Relaxed crystal structures

NiPdSn2 (P-3m1), relaxed in r2SCAN:
{"group": "P-3m1", "cell": {"a": 4.018, "c": 5.301}, "sites": [["Ni", "1a", 0, 0, 0], ["Pd", "1b", 0, 0, 0.5], ["Sn", "2d", "1/3", "2/3", 0.2273]]}
